Relaxed point defects in SiGeAg2Li2Zn2O8 (P-4)

Each is one defect in a periodic cell, named by the atoms that it adds and removes. Nearby atoms may have rearranged, and its site needn't be the most stable one. Unless it was free, the lattice is the bulk crystal's, which may come from another functional.

One Ag vacancy (Ag15Ge8Li16O64Si8Zn16, charge -1), relaxed in r2SCAN:
127
Lattice="0 9.7579 -7.9245 9.7579 0 -7.9245 -9.7579 0 -7.9245" pbc="T T T"
O 1.478 8.344 -20.915
Ag 0.005 4.869 -19.787
Ge -2.439 7.318 -19.81
Ge 2.438 7.333 -19.82
O 1.444 6.343 -18.727
O -1.428 8.299 -18.727
O 3.452 8.298 -18.722
Li -2.428 4.873 -17.76
Zn -4.885 7.326 -17.764
Zn 0.007 7.311 -17.763
Zn 4.876 7.315 -17.752
Li 2.444 9.756 -17.764
Li 7.326 9.757 -17.755
Zn 0.071 2.445 -17.681
Li 2.436 4.822 -17.703
O 0.931 3.929 -16.792
O -0.92 5.848 -16.81
O 3.97 5.847 -16.807
O -3.958 8.789 -16.811
O 0.918 8.801 -16.818
O 5.794 8.807 -16.813
Ag -2.42 2.432 -15.852
Si 0.008 4.874 -15.855
Ag -2.44 7.319 -15.858
Si 0.007 0.009 -15.841
Si 4.873 4.871 -15.84
Ag -7.311 7.338 -15.843
Ag 2.431 7.3 -15.844
Ag 7.318 7.319 -15.838
O 0.953 0.931 -14.905
O 3.928 3.949 -14.903
O -0.966 3.97 -14.888
O -3.927 5.794 -14.884
O 0.947 5.797 -14.872
O 5.848 5.799 -14.886
O -5.825 8.84 -14.872
O -0.951 8.843 -14.884
O 3.922 8.84 -14.882
O 8.79 8.839 -14.886
Li 0.059 2.435 -13.994
Zn 2.445 4.808 -14.014
Zn -2.436 4.875 -13.944
Li -4.877 7.324 -13.941
Li 0 7.312 -13.941
Li 4.875 7.309 -13.936
Zn 2.438 9.753 -13.929
O -1.464 1.443 -12.969
O 3.423 1.428 -12.953
O 1.456 3.45 -12.953
O 6.342 3.435 -12.968
O -3.42 3.45 -12.974
O -6.337 6.321 -12.981
O -1.465 6.314 -12.977
O 3.4 6.292 -12.991
O 8.299 6.308 -12.97
O -3.415 8.322 -12.977
O 1.458 8.315 -12.98
O 6.337 8.329 -12.969
Ag -4.882 0.013 -11.861
Ag 0.012 0.005 -11.914
Ge -2.454 2.438 -11.875
Ge 2.44 2.439 -11.88
Ag -4.882 4.884 -11.877
Ag -0.003 4.877 -11.9
Ag 4.868 4.877 -11.912
Ge -2.44 7.318 -11.885
Ge 2.44 7.304 -11.895
Ag 0.003 9.755 -11.877
O -3.464 1.479 -10.779
O 1.434 1.461 -10.785
O 6.322 1.458 -10.79
O -6.307 3.423 -10.818
O -1.442 3.421 -10.792
O 3.447 3.419 -10.787
O 8.346 3.4 -10.781
O -3.443 6.343 -10.793
O 1.429 6.339 -10.795
O 6.31 6.337 -10.8
O -1.435 8.294 -10.794
O 3.436 8.294 -10.804
Li -2.448 0.005 -9.835
Li -7.311 0.056 -9.778
Zn -4.95 2.433 -9.756
Zn -0.004 2.441 -9.842
Zn 4.883 2.438 -9.842
Li -2.445 4.879 -9.83
Li 2.437 4.881 -9.839
Zn 0.003 7.321 -9.827
O -5.809 0.95 -8.868
O 8.84 0.947 -8.899
O -0.918 0.958 -8.89
O 3.964 0.959 -8.887
O -3.962 3.932 -8.899
O 0.915 3.921 -8.888
O 5.798 3.921 -8.89
O -0.915 5.831 -8.888
O 3.962 5.836 -8.893
O 0.909 8.79 -8.884
Si -4.886 0.005 -7.931
Si 0.002 0.001 -7.928
Si 4.879 0.002 -7.919
Ag -2.459 2.448 -7.928
Ag 2.439 2.44 -7.924
Si 0.001 4.878 -7.919
Si 4.878 4.878 -7.928
O -3.911 0.909 -6.965
O 0.959 0.915 -6.96
O 5.837 0.917 -6.955
O -0.956 3.962 -6.955
O 3.921 3.964 -6.961
O 0.958 5.798 -6.958
Zn -7.323 0.07 -6.09
Li -4.934 2.446 -6.067
Zn -2.443 0.002 -6.02
Zn 7.326 0.006 -6.008
Li -0.001 2.436 -6.008
Li 4.881 2.443 -6.008
Zn -2.447 4.872 -6.008
Zn 2.441 4.882 -6.005
Li 0.006 7.328 -6.012
O -1.46 1.428 -5.051
O 3.418 1.433 -5.06
O 1.461 3.446 -5.06
Ag -4.874 0.004 -3.975
Ge -2.425 2.44 -3.951
Ge 2.44 2.439 -3.964
O 1.429 1.456 -2.893

Li in place of one Zn atom (Ag16Ge8Li17O64Si8Zn15, charge -1), relaxed in r2SCAN:
128
Lattice="0 9.7579 -7.9245 9.7579 0 -7.9245 -9.7579 0 -7.9245" pbc="T T T"
O 1.449 8.333 -20.89
O 1.432 6.336 -18.725
O -1.43 8.291 -18.739
O 3.445 8.291 -18.725
Zn 0 2.439 -17.765
Li -2.438 4.877 -17.762
Li 2.44 4.878 -17.766
Zn -4.879 7.318 -17.758
Zn -0.003 7.321 -17.762
Zn 4.878 7.318 -17.766
O 0.917 3.918 -16.817
O -0.916 5.83 -16.814
O 3.961 5.836 -16.818
O -3.969 8.802 -16.818
O 0.917 8.777 -16.806
O 5.795 8.801 -16.819
Ag 2.437 7.316 -15.852
Si -0.002 0.004 -15.847
Ag -2.443 2.44 -15.842
Ag 2.441 2.439 -15.842
Si 0.001 4.875 -15.847
Si 4.875 4.877 -15.849
Ag -2.436 7.327 -15.843
O 0.955 0.919 -14.882
O -0.956 3.959 -14.883
O 3.918 3.965 -14.882
O -3.916 5.793 -14.884
O 0.959 5.784 -14.88
O 5.832 5.794 -14.884
O -5.842 8.843 -14.884
O -0.948 8.824 -14.872
O 3.926 8.842 -14.884
O 8.798 8.851 -14.88
Li 0 2.439 -13.91
Zn -2.438 4.868 -13.918
Zn 2.433 4.861 -13.916
Li -4.879 7.318 -13.938
Li 0.005 7.307 -13.933
Li 4.879 7.318 -13.943
O -1.467 1.436 -12.963
O 3.424 1.446 -12.988
O -3.427 3.431 -12.986
O 1.465 3.441 -12.963
O 6.348 3.449 -12.986
O -6.345 6.306 -12.979
O -1.452 6.302 -12.968
O 3.417 6.317 -12.987
O 8.292 6.309 -12.984
O -3.416 8.329 -12.978
O 1.463 8.327 -12.984
O 6.338 8.318 -12.986
Ge 2.43 2.422 -11.862
Ge -2.431 2.456 -11.862
Ag -4.868 4.874 -11.902
Ag 4.885 4.885 -11.895
Ge -7.324 7.318 -11.893
Ge -2.435 7.318 -11.893
Ge 2.44 7.323 -11.894
Ge 7.316 7.313 -11.894
Ag 4.873 9.754 -11.894
Ag 0.023 0.072 -11.781
Ag -0.023 4.81 -11.783
O -3.47 1.452 -10.818
O 1.475 1.452 -10.759
O 6.316 1.461 -10.802
O -6.316 3.418 -10.804
O -1.474 3.427 -10.762
O 3.471 3.427 -10.82
O 8.326 3.418 -10.803
O -3.444 6.345 -10.799
O 1.431 6.345 -10.812
O 6.314 6.341 -10.795
O -1.432 8.3 -10.803
O 3.445 8.296 -10.797
Li -7.318 0 -9.837
Li -2.42 0.014 -9.84
Li 2.429 0.011 -9.835
Li 7.32 0 -9.841
Zn -4.873 2.437 -9.84
Li -0.001 2.44 -9.834
Zn 4.872 2.441 -9.841
Li -2.426 4.866 -9.835
Li 2.421 4.865 -9.84
Zn 0.002 7.315 -9.837
O -0.932 0.916 -8.915
O -5.801 0.957 -8.891
O 3.969 0.961 -8.883
O 8.84 0.96 -8.892
O -3.97 3.918 -8.883
O 5.799 3.922 -8.892
O 0.931 3.963 -8.916
O 3.967 5.835 -8.893
O -0.918 5.859 -8.881
O 0.915 8.806 -8.891
Ag -2.369 2.422 -8.046
Ag 2.367 2.456 -8.049
Si -4.881 0.002 -7.924
Si -0.02 0.001 -7.946
Si 4.883 0.001 -7.924
Si 0.019 4.877 -7.946
Si 4.88 4.876 -7.924
Ag -2.44 7.321 -7.927
Ag 2.434 7.31 -7.918
O -3.921 0.922 -6.971
O 0.947 0.908 -6.971
O 5.84 0.913 -6.957
O -0.948 3.971 -6.972
O 3.92 3.955 -6.972
O 0.947 5.812 -6.947
Li 0.001 2.438 -6.055
Zn -7.321 0.008 -5.993
Zn -2.434 0.004 -6.044
Zn 2.422 0.008 -6.046
Zn 7.324 0.015 -5.991
Li -4.869 2.443 -6.022
Li 4.869 2.435 -6.022
Zn -2.423 4.869 -6.046
Zn 2.434 4.873 -6.045
Li -0.005 7.329 -6.009
O -1.46 1.434 -5.06
O 3.408 1.429 -5.063
O 1.458 3.444 -5.059
Ag -4.891 0.007 -3.978
Ag 0.001 0 -3.978
Ge -2.438 2.439 -3.971
Ge 2.437 2.438 -3.971
Ag -0.001 4.881 -3.979
O 1.433 1.46 -2.877
